Relaxed point defects in GeTe4Zn2 (P-3m1)

Each is one defect in a periodic cell, named by the atoms that it adds and removes. Nearby atoms may have rearranged, and its site needn't be the most stable one. Unless it was free, the lattice is the bulk crystal's, which may come from another functional.

One Ge vacancy (Ge6Te28Zn14), relaxed in r2SCAN+rVV10:
48
Lattice="8.2253 7.1234 0 2.0563 -10.685 0 0 0 -13.9023" pbc="T T T"
Ge 5.473 -4.252 -13.849
Ge 5.523 3.491 -13.487
Ge 3.736 0.167 -13.369
Ge 7.339 0.336 -12.867
Te 9.433 -1.263 -12.802
Te 7.729 -4.499 -12.443
Te 1.398 -1 -12.393
Te 3.485 -4.86 -12.236
Te 3.495 2.57 -12.016
Te 7.739 2.82 -11.992
Te 5.517 -1.118 -11.723
Zn 1.597 -8.279 -10.2
Zn 7.515 -4.579 -9.8
Zn 1.816 -1.226 -9.827
Zn 3.688 -4.641 -9.551
Zn 3.723 2.383 -9.345
Zn 7.541 2.403 -9.32
Te 1.547 -5.963 -9.062
Zn 5.577 -1.021 -9.093
Te 1.487 1.201 -8.957
Te 7.846 -2.2 -8.776
Te 7.661 4.988 -8.786
Te 5.715 -5.875 -8.442
Te 3.547 -2.404 -8.365
Te 5.662 1.279 -8.003
Zn 8.76 -2.156 -6.266
Te 7.045 5.856 -6.117
Te 2.867 -8.057 -5.916
Zn 6.652 -5.965 -5.917
Te 9.058 2.478 -5.878
Zn 6.842 1.175 -5.422
Te 2.945 -1.013 -5.172
Zn 0.85 -2.389 -4.663
Zn 2.591 1.447 -4.466
Zn 2.488 -5.943 -4.383
Te 7.282 -1.156 -4.352
Te 4.932 2.622 -4.373
Te 4.903 -4.781 -4.288
Zn 4.928 -2.164 -3.998
Te 9.574 -3.506 -2.26
Te 8.174 4.49 -2.205
Te 6.209 -5.967 -1.85
Te 1.578 -5.761 -1.891
Te 1.766 1.206 -1.904
Te 4.338 -2.218 -1.281
Te 6.154 1.021 -1.164
Ge 3.273 -7.108 -0.252
Ge 1.937 -3.26 -0.282
